Relaxed point defects in BTe3W (P-3m1)

Each is one defect in a periodic cell, named by the atoms that it adds and removes. Nearby atoms may have rearranged, and its site needn't be the most stable one. Unless it was free, the lattice is the bulk crystal's, which may come from another functional.

One interstitial Te atom (B18Te55W18, charge -2), relaxed in r2SCAN+rVV10:
91
Lattice="10.6628 0 0 5.3314 9.2342 0 0 0 21.726" pbc="T T T"
B 0.007 0.005 0.831
B 3.562 0.005 0.831
B 7.115 0.004 0.829
B 1.785 3.084 0.831
B 5.338 3.083 0.842
B 8.894 3.084 0.83
B 3.56 6.161 0.829
B 7.117 6.161 0.83
B 10.67 6.161 0.817
Te 10.671 2.06 1.85
Te 8.9 5.139 1.844
Te 12.444 5.139 1.845
Te 7.119 8.213 1.85
Te 10.672 8.208 1.845
Te 14.223 8.213 1.849
Te 3.561 2.057 1.855
Te 7.119 2.056 1.853
Te 5.34 5.139 1.853
Te 5.335 0.997 5.132
Te 3.53 4.122 5.131
Te 7.152 4.128 5.119
Te 1.775 1.024 5.165
Te 8.891 1.023 5.174
Te 10.664 4.108 5.206
Te 5.333 7.187 5.175
Te 8.895 7.177 5.208
Te 12.421 7.169 5.215
W 3.594 2.074 6.878
W 7.071 2.093 6.873
W 5.349 5.074 6.872
W 10.666 2.051 6.952
W 8.883 5.121 6.984
W 12.437 5.114 6.986
W 7.112 8.207 6.953
W 10.654 8.213 6.986
W 14.202 8.196 6.955
Te 1.847 1.065 8.694
Te 5.342 1.065 8.724
Te 8.826 1.063 8.69
Te 3.593 4.094 8.722
Te 7.092 4.094 8.733
Te 5.335 7.111 8.692
Te 10.665 4.083 8.783
Te 8.874 7.191 8.78
Te 12.448 7.186 8.781
Te 5.332 9.232 10.861
Te 3.546 2.046 12.944
Te 7.12 2.04 12.943
Te 5.328 5.149 12.941
Te 10.658 2.122 13.032
Te 8.902 5.137 12.992
Te 12.401 5.137 13.002
Te 7.169 8.167 13.033
Te 10.651 8.167 13
Te 14.145 8.166 13.028
W 5.34 1.018 14.737
W 3.556 4.119 14.738
W 7.109 4.111 14.738
W 1.792 1.036 14.767
W 8.882 1.026 14.769
W 8.923 7.138 14.849
W 5.328 7.182 14.77
W 12.4 7.158 14.845
W 10.645 4.159 14.852
Te 10.661 2.046 16.548
Te 3.575 2.063 16.51
Te 7.099 2.055 16.515
Te 5.33 5.123 16.52
Te 7.104 8.209 16.547
Te 8.842 5.104 16.603
Te 12.464 5.112 16.592
Te 10.658 8.234 16.591
Te 14.219 8.21 16.559
Te 1.77 1.018 19.874
Te 5.322 1.022 19.877
Te 8.874 1.018 19.872
Te 3.55 4.091 19.877
Te 7.094 4.091 19.878
Te 10.654 4.092 19.869
Te 5.322 7.169 19.873
Te 8.874 7.174 19.87
Te 12.433 7.173 19.868
B 5.323 3.069 20.906
B 8.877 3.069 20.893
B 12.433 3.069 20.894
B 7.1 6.146 20.893
B 10.655 6.147 20.881
B 14.209 6.146 20.892
B 8.878 9.226 20.894
B 12.431 9.225 20.892
B 15.986 9.225 20.891

One interstitial Te atom (B18Te55W18, charge +1, atomic moments summing to 0.9 μB), loosely relaxed in r2SCAN+rVV10:
91
Lattice="10.6628 0 0 5.3314 9.2342 0 0 0 21.726" pbc="T T T"
B 0.001 0.004 0.83
B 3.553 0.006 0.833
B 7.112 0.002 0.829
B 1.78 3.077 0.832
B 5.332 3.081 0.837
B 8.888 3.079 0.829
B 7.108 6.161 0.83
B 10.667 6.161 0.819
B 14.219 6.161 0.829
Te 8.891 5.136 1.836
Te 12.443 5.133 1.843
Te 10.665 8.212 1.843
Te 3.558 2.056 1.862
Te 7.112 2.053 1.851
Te 10.666 2.055 1.853
Te 5.332 5.136 1.852
Te 7.109 8.214 1.854
Te 14.222 8.214 1.854
Te 7.191 4.154 5.339
Te 12.358 7.128 5.324
Te 10.65 4.219 5.391
Te 8.973 7.115 5.383
Te 1.921 1.116 5.498
Te 8.688 1.194 5.534
Te 5.373 6.921 5.535
Te 5.371 0.964 5.603
Te 3.522 4.162 5.593
W 3.617 2.087 7.329
W 6.996 2.355 7.329
W 10.67 2.457 7.33
W 5.531 4.872 7.329
W 8.891 5.138 7.328
W 12.274 5.254 7.327
W 7.469 8.01 7.329
W 10.686 7.984 7.327
W 13.789 7.957 7.326
Te 15.937 9.195 7.346
Te 5.372 0.962 9.053
Te 8.686 1.204 9.132
Te 3.521 4.163 9.064
Te 5.381 6.914 9.131
Te 1.929 1.121 9.17
Te 7.191 4.154 9.319
Te 10.652 4.223 9.267
Te 8.976 7.116 9.272
Te 12.36 7.13 9.328
Te 3.557 2.055 12.637
Te 7.105 2.053 12.645
Te 10.664 2.056 12.639
Te 5.329 5.13 12.645
Te 7.111 8.21 12.639
Te 14.222 8.213 12.638
Te 8.891 5.135 12.659
Te 12.444 5.129 12.653
Te 10.663 8.214 12.652
W 1.784 1.034 14.423
W 5.333 1.037 14.431
W 8.892 1.035 14.425
W 3.562 4.106 14.431
W 7.112 4.11 14.428
W 10.672 4.107 14.434
W 5.339 7.19 14.425
W 8.89 7.195 14.433
W 12.451 7.193 14.428
Te 3.55 2.052 16.219
Te 7.11 2.056 16.216
Te 10.666 2.05 16.216
Te 5.333 5.135 16.216
Te 8.886 5.133 16.218
Te 12.445 5.135 16.218
Te 7.107 8.215 16.215
Te 10.668 8.213 16.218
Te 14.222 8.214 16.214
Te 1.766 1.018 19.859
Te 5.319 1.019 19.863
Te 8.875 1.018 19.857
Te 3.544 4.095 19.863
Te 7.096 4.096 19.864
Te 10.653 4.094 19.858
Te 5.32 7.175 19.857
Te 8.873 7.176 19.859
Te 12.432 7.176 19.852
B 5.32 3.07 20.888
B 8.876 3.069 20.88
B 12.431 3.069 20.884
B 7.097 6.151 20.881
B 10.656 6.15 20.871
B 14.208 6.151 20.88
B 8.874 9.229 20.884
B 12.432 9.227 20.88
B 15.984 9.228 20.881

One interstitial Te atom (B18Te55W18, charge -1, atomic moments summing to 0.7 μB), loosely relaxed in r2SCAN+rVV10:
91
Lattice="10.6628 0 0 5.3314 9.2342 0 0 0 21.726" pbc="T T T"
B 0.009 0.006 0.831
B 3.564 0.006 0.831
B 7.117 0.005 0.831
B 1.786 3.083 0.831
B 5.34 3.086 0.84
B 8.895 3.084 0.831
B 3.562 6.163 0.83
B 7.119 6.163 0.83
B 10.672 6.16 0.82
Te 10.672 2.06 1.849
Te 8.899 5.139 1.844
Te 12.446 5.138 1.845
Te 7.12 8.214 1.849
Te 10.672 8.208 1.844
Te 14.225 8.214 1.85
Te 3.563 2.059 1.853
Te 7.119 2.059 1.851
Te 5.341 5.142 1.85
Te 5.339 1.017 5.156
Te 1.786 1.067 5.195
Te 8.881 1.065 5.205
Te 3.545 4.178 5.172
Te 7.128 4.176 5.16
Te 10.66 4.152 5.236
Te 5.33 7.236 5.242
Te 8.892 7.207 5.24
Te 12.421 7.2 5.246
W 3.613 2.126 6.905
W 7.052 2.144 6.906
W 10.664 2.087 6.988
W 5.347 5.123 6.962
W 12.441 5.146 7.031
W 8.869 5.156 7.03
W 10.651 8.236 7.027
W 7.134 8.262 7.005
W 14.178 8.253 7.011
Te 1.885 1.138 8.706
Te 8.789 1.139 8.715
Te 5.331 7.195 8.741
Te 5.339 1.094 8.761
Te 3.588 4.127 8.78
Te 7.089 4.126 8.793
Te 10.662 4.12 8.816
Te 8.877 7.22 8.827
Te 12.439 7.214 8.828
Te -0.001 -0.001 10.86
Te 3.553 2.018 12.895
Te 7.116 2.012 12.896
Te 5.331 5.113 12.908
Te 8.903 5.105 12.929
Te 12.403 5.104 12.944
Te 10.661 2.035 12.983
Te 7.203 8.095 13.008
Te 10.653 8.139 12.962
Te 14.108 8.094 13.016
W 1.815 0.979 14.712
W 5.342 0.996 14.696
W 8.858 0.969 14.718
W 3.552 4.086 14.693
W 7.124 4.076 14.693
W 5.329 7.147 14.735
W 10.645 4.108 14.762
W 8.94 7.088 14.817
W 12.38 7.106 14.817
Te 3.572 2.033 16.478
Te 7.1 2.026 16.485
Te 10.662 1.996 16.482
Te 5.333 5.081 16.486
Te 7.113 8.166 16.519
Te 14.206 8.165 16.529
Te 8.865 5.056 16.563
Te 12.447 5.055 16.552
Te 10.653 8.216 16.567
Te 1.77 1.016 19.873
Te 5.323 1.022 19.879
Te 8.875 1.016 19.874
Te 3.55 4.092 19.879
Te 7.096 4.091 19.879
Te 10.655 4.088 19.873
Te 5.324 7.17 19.873
Te 8.877 7.171 19.872
Te 12.433 7.171 19.871
B 1.771 3.067 20.893
B 5.324 3.07 20.904
B 8.877 3.067 20.893
B 7.101 6.146 20.892
B 10.656 6.144 20.883
B 14.21 6.147 20.892
B 8.879 9.225 20.892
B 12.432 9.224 20.892
B 15.986 9.224 20.891

W in place of one B atom (B17Te54W19, charge +1), loosely relaxed in r2SCAN+rVV10:
90
Lattice="10.6628 0 0 5.3314 9.2342 0 0 0 21.726" pbc="T T T"
W 5.375 7.145 0.186
B 14.125 6.29 0.552
B 7.118 0.027 0.794
B 1.789 3.046 0.838
B 10.715 6.19 0.823
B 3.569 0.013 0.905
B 5.337 3.123 0.92
B 8.944 3.061 0.87
B 7.167 6.167 1.147
Te 12.572 5.188 1.74
Te 14.204 8.289 1.837
Te 3.562 2.073 1.914
Te 7.131 2.058 1.869
Te 9.011 5.099 1.874
Te 10.707 8.224 1.883
Te 10.699 2.149 1.997
Te 7.149 8.28 2.007
Te 5.467 5.068 2.173
Te 1.785 1.045 5.535
Te 5.338 1.041 5.528
Te 8.898 1.039 5.523
Te 3.554 4.119 5.536
Te 7.13 4.116 5.536
Te 10.676 4.134 5.536
Te 5.339 7.203 5.531
Te 8.895 7.199 5.529
Te 12.448 7.197 5.529
W 3.561 2.063 7.32
W 7.115 2.056 7.314
W 10.664 2.07 7.313
W 5.338 5.142 7.311
W 8.896 5.148 7.321
W 12.445 5.146 7.326
W 7.116 8.219 7.317
W 10.667 8.221 7.314
W 14.222 8.22 7.317
Te 1.781 1.04 9.102
Te 5.341 1.039 9.107
Te 8.896 1.041 9.106
Te 3.567 4.119 9.108
Te 7.117 4.115 9.101
Te 10.672 4.119 9.111
Te 5.34 7.196 9.101
Te 8.895 7.203 9.108
Te 12.45 7.204 9.106
Te 3.532 2.044 12.623
Te 7.084 2.045 12.626
Te 10.637 2.052 12.626
Te 5.308 5.123 12.626
Te 8.864 5.123 12.624
Te 12.408 5.125 12.626
Te 7.081 8.2 12.626
Te 10.636 8.206 12.63
Te 14.191 8.204 12.631
W 1.755 1.031 14.411
W 5.311 1.029 14.421
W 8.866 1.035 14.418
W 3.525 4.098 14.408
W 7.099 4.099 14.412
W 10.641 4.105 14.424
W 5.311 7.179 14.417
W 8.866 7.175 14.415
W 12.413 7.177 14.417
Te 3.528 2.046 16.198
Te 10.641 2.048 16.206
Te 7.085 2.051 16.208
Te 5.308 5.104 16.173
Te 8.862 5.128 16.213
Te 12.418 5.123 16.204
Te 7.095 8.213 16.187
Te 10.633 8.206 16.201
Te 14.183 8.21 16.182
Te 5.217 7.124 19.26
Te 12.346 7.238 19.74
Te 3.535 4.045 19.82
Te 1.745 0.961 19.913
Te 8.883 1.014 19.867
Te 5.29 1.077 19.899
Te 10.663 4.089 19.867
Te 7.122 4.138 19.982
Te 8.847 7.172 19.984
B 14.191 6.215 20.556
B 5.291 9.043 20.749
B 7.075 0.02 20.849
B 8.922 3.042 20.924
B 12.417 3.045 20.893
B 10.687 6.15 20.872
B 3.55 0.015 20.958
B 5.317 3.131 20.965
B 7.249 6.096 21.113

W in place of one B atom (B17Te54W19, charge -1), loosely relaxed in r2SCAN+rVV10:
90
Lattice="10.6628 0 0 5.3314 9.2342 0 0 0 21.726" pbc="T T T"
W 5.23 7.154 0.16
B 7.137 6.386 0.589
B 3.532 0.026 0.86
B 7.103 0.014 0.909
B 5.308 3.125 0.946
B 8.865 3.114 0.855
B 12.376 3.083 0.913
B 10.581 6.186 0.86
B 14.092 6.146 1.164
Te 8.682 5.221 1.708
Te 3.519 2.063 1.894
Te 7.098 2.085 1.915
Te 10.635 8.237 1.89
Te 7.159 8.313 1.934
Te 10.576 2.168 1.989
Te 12.254 5.081 1.96
Te 14.173 8.269 2.001
Te 5.174 5.073 2.154
Te 1.766 1.038 5.526
Te 5.326 1.032 5.527
Te 8.879 1.035 5.533
Te 3.532 4.11 5.539
Te 7.109 4.111 5.535
Te 10.644 4.124 5.539
Te 5.326 7.193 5.526
Te 8.883 7.184 5.527
Te 12.431 7.184 5.531
W 3.545 2.051 7.316
W 7.098 2.053 7.319
W 10.651 2.064 7.317
W 5.32 5.135 7.311
W 8.877 5.138 7.331
W 12.421 5.134 7.327
W 7.101 8.211 7.312
W 10.653 8.212 7.317
W 14.209 8.21 7.316
Te 1.77 1.033 9.098
Te 5.326 1.032 9.105
Te 8.882 1.033 9.103
Te 3.549 4.11 9.101
Te 7.096 4.111 9.104
Te 10.656 4.111 9.117
Te 5.329 7.187 9.099
Te 8.88 7.196 9.108
Te 12.436 7.193 9.107
Te 3.606 2.046 12.598
Te 7.155 2.039 12.591
Te 10.709 2.044 12.595
Te 5.38 5.122 12.599
Te 8.937 5.116 12.597
Te 12.484 5.117 12.596
Te 7.161 8.201 12.597
Te 10.72 8.202 12.593
Te 14.269 8.198 12.602
W 1.829 1.03 14.379
W 5.389 1.02 14.386
W 8.936 1.03 14.381
W 3.6 4.102 14.382
W 7.161 4.088 14.376
W 10.718 4.095 14.39
W 5.392 7.176 14.39
W 8.954 7.178 14.373
W 12.489 7.169 14.381
Te 7.189 8.21 16.144
Te 3.605 2.047 16.176
Te 7.16 2.043 16.176
Te 10.711 2.039 16.181
Te 5.386 5.1 16.156
Te 8.932 5.122 16.168
Te 12.489 5.122 16.184
Te 10.723 8.198 16.176
Te 14.257 8.209 16.159
Te 5.485 7.239 19.183
Te 7.079 4.073 19.837
Te 8.95 7.234 19.799
Te 1.748 1.035 19.931
Te 8.872 0.996 19.89
Te 5.338 1.054 19.946
Te 10.65 4.102 19.906
Te 3.523 4.109 20.028
Te 12.504 7.14 20.028
B 7.049 6.247 20.559
B 5.328 9.034 20.725
B 3.555 0.025 20.91
B 8.868 3.069 20.908
B 10.637 6.168 20.913
B 7.105 -0.001 20.961
B 5.323 3.109 20.99
B 12.395 3.051 20.974
B 3.48 6.023 21.171

W in place of one Te atom (B18Te53W19, charge +2), loosely relaxed in r2SCAN+rVV10:
90
Lattice="10.6628 0 0 5.3314 9.2342 0 0 0 21.726" pbc="T T T"
B 0.005 0.003 0.822
B 3.562 0.004 0.819
B 7.111 0.003 0.819
B 1.784 3.084 0.822
B 5.337 3.083 0.815
B 8.889 3.083 0.822
B 3.56 6.161 0.815
B 7.114 6.161 0.816
B 10.668 6.163 0.819
Te 3.562 2.057 1.842
Te 7.113 2.057 1.843
Te 10.669 2.057 1.845
Te 5.338 5.135 1.84
Te 8.891 5.137 1.843
Te 12.447 5.137 1.843
Te 7.116 8.212 1.843
Te 10.668 8.214 1.847
Te 14.222 8.212 1.843
Te 1.783 1.023 5.593
Te 5.333 1.026 5.604
Te 8.884 1.024 5.595
Te 3.552 4.102 5.599
Te 7.11 4.101 5.597
Te 10.663 4.107 5.594
Te 5.332 7.181 5.596
Te 8.886 7.18 5.605
Te 12.442 7.181 5.604
W 3.548 2.047 7.398
W 7.111 2.048 7.398
W 10.664 2.049 7.375
W 5.328 5.125 7.39
W 8.884 5.118 7.396
W 12.435 5.122 7.397
W 7.1 8.207 7.396
W 10.663 8.205 7.398
W 14.218 8.207 7.397
Te 1.759 1.036 9.18
Te 5.334 1.028 9.176
Te 8.91 1.038 9.18
Te 3.555 4.104 9.169
Te 7.108 4.104 9.17
Te 10.665 4.081 9.179
Te 5.332 7.181 9.17
Te 8.886 7.18 9.174
Te 12.446 7.181 9.177
Te 5.331 5.12 12.484
Te 10.669 8.204 12.522
Te 3.525 2.056 12.587
Te 7.15 2.071 12.595
Te 8.891 5.087 12.576
Te 12.433 5.095 12.582
Te 7.079 8.226 12.571
Te 14.261 8.226 12.586
W 10.641 2.027 12.716
W 5.344 0.988 14.347
W 1.606 1.113 14.321
W 9.053 1.114 14.342
W 10.663 3.903 14.312
W 3.63 4.144 14.348
W 8.926 7.203 14.343
W 12.417 7.207 14.344
W 7.043 4.155 14.354
W 5.35 7.088 14.352
Te 3.549 2.062 16.104
Te 7.11 2.078 16.119
Te 8.875 5.12 16.113
Te 12.451 5.113 16.1
Te 7.103 8.189 16.122
Te 14.249 8.184 16.119
Te 5.33 5.122 16.219
Te 10.667 8.207 16.159
Te 10.672 2.05 16.345
Te 5.326 1.021 19.84
Te 3.546 4.098 19.843
Te 7.105 4.099 19.843
Te 5.326 7.179 19.844
Te 8.88 7.177 19.842
Te 12.434 7.177 19.841
Te 1.773 1.02 19.85
Te 8.878 1.02 19.851
Te 10.657 4.101 19.851
B 5.326 3.074 20.862
B 8.881 3.074 20.871
B 12.434 3.073 20.872
B 7.104 6.152 20.864
B 10.657 6.154 20.868
B 14.211 6.151 20.862
B 8.882 9.229 20.868
B 12.433 9.229 20.868
B 15.99 9.23 20.871

W in place of one Te atom (B18Te53W19, charge -2), relaxed in r2SCAN+rVV10:
90
Lattice="10.6628 0 0 5.3314 9.2342 0 0 0 21.726" pbc="T T T"
B 0.009 0.005 0.82
B 3.565 0.009 0.834
B 7.117 0.005 0.827
B 1.786 3.084 0.83
B 5.339 3.082 0.833
B 8.894 3.084 0.82
B 3.562 6.162 0.829
B 7.117 6.162 0.822
B 10.674 6.164 0.83
Te 3.562 2.06 1.867
Te 7.121 2.058 1.856
Te 10.67 2.057 1.852
Te 5.342 5.137 1.856
Te 8.895 5.136 1.852
Te 12.451 5.136 1.863
Te 7.117 8.214 1.853
Te 10.674 8.215 1.865
Te 14.228 8.216 1.856
Te 1.752 1.01 5.516
Te 5.303 0.998 5.531
Te 7.075 4.075 5.528
Te 10.645 4.072 5.513
Te 5.3 7.148 5.527
Te 12.412 7.152 5.532
Te 8.859 0.994 5.607
Te 3.521 4.071 5.602
Te 8.848 7.147 5.616
W 3.515 1.962 7.344
W 7.021 2.054 7.34
W 10.696 2.06 7.333
W 8.866 5.003 7.336
W 5.339 5.122 7.339
W 12.354 5.116 7.341
W 14.189 8.104 7.344
W 7.002 8.229 7.333
W 10.683 8.206 7.337
Te 8.866 1.001 9.087
Te 3.522 4.073 9.098
Te 8.846 7.148 9.06
Te 1.731 1.013 9.177
Te 5.305 0.993 9.155
Te 7.071 4.074 9.157
Te 10.642 4.051 9.179
Te 5.304 7.146 9.159
Te 12.405 7.149 9.157
Te 3.504 2.022 12.481
Te 12.375 5.056 12.541
Te 8.837 5.177 12.513
Te 14.277 8.245 12.549
Te 7.209 2.117 12.607
Te 5.328 5.134 12.57
Te 7.118 8.177 12.599
Te 10.648 8.2 12.601
W 11.285 2.442 13.197
W 5.314 1.049 14.347
W 9.107 1.097 14.26
W 3.572 4.053 14.311
W 7.145 4.245 14.384
W 8.877 7.139 14.43
W 5.346 7.164 14.372
W 12.448 7.187 14.355
W 1.918 0.857 14.484
W 10.401 4.292 14.477
Te 7.2 2.061 16.042
Te 10.762 2.107 16.139
Te 5.277 5.116 16.147
Te 12.433 5.126 16.117
Te 10.698 8.235 16.13
Te 14.225 8.267 16.094
Te 3.628 2.067 16.196
Te 7.09 8.097 16.285
Te 8.763 5.209 16.371
Te 1.776 1.022 19.849
Te 5.329 1.022 19.849
Te 8.882 1.022 19.837
Te 7.097 4.095 19.847
Te 10.66 4.102 19.848
Te 5.322 7.175 19.845
Te 12.437 7.178 19.845
Te 3.549 4.099 19.852
Te 8.885 7.183 19.855
B 5.325 3.072 20.886
B 8.881 3.073 20.872
B 12.435 3.073 20.882
B 7.103 6.15 20.874
B 10.663 6.154 20.883
B 14.212 6.152 20.882
B 8.886 9.233 20.887
B 12.438 9.23 20.879
B 15.989 9.23 20.872

W in place of one Te atom (B18Te53W19, charge +1, atomic moments summing to 0.8 μB), loosely relaxed in r2SCAN+rVV10:
90
Lattice="10.6628 0 0 5.3314 9.2342 0 0 0 21.726" pbc="T T T"
B 0.005 0.004 0.825
B 3.561 0.004 0.825
B 7.112 0.004 0.824
B 1.783 3.083 0.826
B 5.337 3.083 0.822
B 8.891 3.083 0.825
B 3.559 6.161 0.822
B 7.114 6.161 0.824
B 10.668 6.162 0.825
Te 3.561 2.058 1.849
Te 7.114 2.058 1.849
Te 5.337 5.135 1.848
Te 8.892 5.136 1.85
Te 12.447 5.136 1.849
Te 7.115 8.213 1.85
Te 14.223 8.213 1.849
Te 10.669 2.057 1.851
Te 10.669 8.214 1.852
Te 1.782 1.022 5.586
Te 5.333 1.026 5.593
Te 8.884 1.024 5.588
Te 3.553 4.1 5.593
Te 7.11 4.1 5.589
Te 10.664 4.105 5.585
Te 5.331 7.18 5.589
Te 8.886 7.18 5.597
Te 12.442 7.181 5.593
W 3.549 2.044 7.386
W 7.111 2.046 7.386
W 10.664 2.048 7.366
W 5.329 5.124 7.381
W 8.885 5.117 7.384
W 12.434 5.123 7.385
W 7.101 8.207 7.384
W 10.662 8.205 7.385
W 14.217 8.207 7.385
Te 1.762 1.033 9.168
Te 5.334 1.025 9.166
Te 8.907 1.037 9.171
Te 3.554 4.103 9.16
Te 7.109 4.102 9.163
Te 10.663 4.083 9.167
Te 5.331 7.181 9.161
Te 8.885 7.179 9.165
Te 12.442 7.182 9.165
Te 5.322 5.113 12.465
Te 10.672 8.206 12.524
Te 3.522 2.056 12.583
Te 7.149 2.073 12.604
Te 8.894 5.091 12.577
Te 12.433 5.089 12.578
Te 7.083 8.226 12.584
Te 14.261 8.224 12.607
W 10.667 2.052 12.748
W 5.324 0.983 14.348
W 1.635 1.102 14.335
W 9.06 1.124 14.327
W 10.662 3.945 14.335
W 3.637 4.15 14.345
W 7.021 4.182 14.346
W 5.356 7.046 14.345
W 8.936 7.202 14.344
W 12.398 7.185 14.346
Te 3.562 2.067 16.112
Te 7.095 2.089 16.104
Te 8.867 5.127 16.122
Te 12.463 5.12 16.116
Te 7.099 8.178 16.119
Te 14.243 8.172 16.103
Te 5.323 5.116 16.225
Te 10.665 8.205 16.157
Te 10.669 2.05 16.337
Te 5.326 1.021 19.846
Te 3.546 4.098 19.849
Te 7.105 4.1 19.849
Te 5.327 7.178 19.849
Te 8.88 7.177 19.848
Te 12.434 7.177 19.846
Te 1.774 1.02 19.854
Te 8.878 1.02 19.852
Te 10.657 4.102 19.854
B 5.326 3.074 20.87
B 8.882 3.073 20.875
B 12.434 3.073 20.876
B 7.104 6.152 20.873
B 10.658 6.154 20.875
B 14.212 6.152 20.871
B 8.883 9.229 20.875
B 12.433 9.229 20.873
B 15.99 9.23 20.875

W in place of one Te atom (B18Te53W19, charge -1, atomic moments summing to 0.7 μB), loosely relaxed in r2SCAN+rVV10:
90
Lattice="10.6628 0 0 5.3314 9.2342 0 0 0 21.726" pbc="T T T"
B 0.007 0.004 0.827
B 3.563 0.008 0.833
B 7.118 0.005 0.826
B 1.783 3.082 0.833
B 5.336 3.081 0.837
B 8.892 3.082 0.827
B 3.559 6.16 0.834
B 7.116 6.16 0.828
B 10.673 6.161 0.83
Te 3.56 2.058 1.867
Te 7.118 2.056 1.857
Te 10.669 2.056 1.857
Te 5.34 5.136 1.859
Te 8.895 5.135 1.855
Te 12.448 5.134 1.863
Te 7.118 8.213 1.855
Te 10.674 8.214 1.857
Te 14.226 8.214 1.857
Te 1.749 1 5.542
Te 5.303 1.003 5.541
Te 8.854 0.997 5.549
Te 7.075 4.079 5.542
Te 10.633 4.08 5.542
Te 5.299 7.153 5.543
Te 12.412 7.156 5.542
Te 3.518 4.073 5.556
Te 8.856 7.158 5.551
W 3.519 2.01 7.343
W 7.072 2.024 7.338
W 10.636 2.026 7.329
W 5.298 5.101 7.338
W 8.853 5.088 7.334
W 12.393 5.103 7.341
W 7.063 8.187 7.334
W 10.638 8.184 7.334
W 14.183 8.171 7.342
Te 1.73 1.002 9.132
Te 5.307 0.997 9.134
Te 8.863 1.002 9.127
Te 3.517 4.075 9.123
Te 7.075 4.077 9.126
Te 10.627 4.063 9.131
Te 5.301 7.152 9.131
Te 8.855 7.158 9.11
Te 12.406 7.155 9.135
Te 3.52 2.017 12.514
Te 8.838 5.176 12.513
Te 14.282 8.242 12.546
Te 7.222 2.115 12.594
Te 12.362 5.046 12.571
Te 5.326 5.132 12.57
Te 7.111 8.184 12.6
Te 10.652 8.201 12.622
W 11.233 2.404 13.2
W 5.334 1.067 14.35
W 9.093 1.082 14.263
W 3.575 4.051 14.323
W 7.15 4.244 14.376
W 8.858 7.134 14.421
W 5.349 7.164 14.37
W 12.463 7.177 14.355
W 1.944 0.852 14.483
W 10.4 4.301 14.472
Te 7.213 2.071 16.051
Te 10.77 2.098 16.122
Te 5.288 5.117 16.143
Te 12.432 5.125 16.129
Te 10.696 8.23 16.122
Te 14.233 8.261 16.098
Te 3.641 2.064 16.202
Te 7.092 8.115 16.274
Te 8.775 5.204 16.359
Te 8.883 1.022 19.844
Te 12.438 7.177 19.847
Te 1.774 1.021 19.853
Te 5.33 1.023 19.851
Te 3.546 4.097 19.859
Te 7.095 4.094 19.858
Te 10.659 4.099 19.851
Te 5.321 7.173 19.856
Te 8.885 7.182 19.86
B 3.554 0 20.886
B 5.323 3.071 20.889
B 8.881 3.072 20.879
B 12.434 3.073 20.885
B 7.104 6.151 20.879
B 10.663 6.152 20.882
B 14.21 6.15 20.886
B 12.439 9.23 20.878
B 15.99 9.229 20.878

B in place of one W atom (B19Te54W17, charge +1), relaxed in r2SCAN+rVV10:
90
Lattice="10.6628 0 0 5.3314 9.2342 0 0 0 21.726" pbc="T T T"
B 3.55 0.006 0.832
B 7.106 0.003 0.831
B 10.658 0.002 0.833
B 5.319 3.079 0.823
B 8.88 3.082 0.833
B 12.433 3.08 0.834
B 7.102 6.159 0.832
B 10.66 6.159 0.832
B 14.207 6.152 0.822
Te 7.096 2.062 1.845
Te 5.321 5.129 1.848
Te 14.214 8.199 1.844
Te 3.546 2.057 1.858
Te 10.656 2.055 1.86
Te 8.881 5.135 1.854
Te 12.434 5.13 1.858
Te 7.105 8.212 1.853
Te 10.661 8.214 1.851
Te 8.714 0.926 5.327
Te 5.249 1.002 5.532
Te 7.068 4.16 5.506
Te 5.354 7.123 5.503
Te 12.374 7.128 5.536
Te 8.901 7.201 5.476
Te 3.474 4.062 5.749
Te 10.555 4.074 5.747
Te 1.69 0.957 5.751
B 10.408 1.913 6.416
W 7.027 2.142 7.248
W 14.255 8.098 7.251
W 5.391 5.167 7.389
W 8.697 5.317 7.399
W 7.166 7.958 7.399
W 10.642 8.205 7.374
W 3.63 1.938 7.483
W 12.373 5.25 7.484
Te 9.417 1.34 8.453
Te 1.896 0.873 9.194
Te 5.489 1.017 9.177
Te 3.544 4.104 9.163
Te 7.118 4.075 9.181
Te 10.585 4.296 9.199
Te 5.304 7.206 9.185
Te 12.503 7.324 9.173
Te 8.931 7.218 9.307
Te 3.561 2.05 12.605
Te 7.128 2.052 12.618
Te 10.663 2.052 12.605
Te 5.334 5.131 12.614
Te 8.888 5.13 12.62
Te 12.443 5.135 12.604
Te 7.108 8.21 12.62
Te 10.676 8.215 12.623
Te 14.227 8.224 12.618
W 1.786 1.037 14.392
W 5.346 1.041 14.396
W 8.904 1.038 14.409
W 3.562 4.109 14.391
W 7.117 4.109 14.4
W 10.675 4.108 14.393
W 5.338 7.188 14.401
W 8.896 7.19 14.397
W 12.459 7.188 14.397
Te 3.56 2.055 16.184
Te 7.115 2.057 16.193
Te 10.676 2.058 16.192
Te 5.332 5.129 16.188
Te 8.894 5.132 16.187
Te 12.446 5.131 16.184
Te 7.114 8.213 16.187
Te 10.672 8.213 16.183
Te 14.225 8.21 16.193
Te 1.759 1.016 19.861
Te 5.314 1.015 19.857
Te 8.869 1.018 19.86
Te 3.532 4.091 19.852
Te 7.09 4.095 19.859
Te 10.644 4.095 19.861
Te 5.313 7.172 19.859
Te 8.867 7.173 19.862
Te 12.42 7.173 19.857
B 5.31 3.069 20.875
B 8.868 3.07 20.883
B 12.421 3.069 20.884
B 7.09 6.147 20.883
B 10.646 6.148 20.884
B 14.198 6.143 20.874
B 8.869 9.226 20.884
B 12.424 9.226 20.882
B 15.977 9.226 20.883
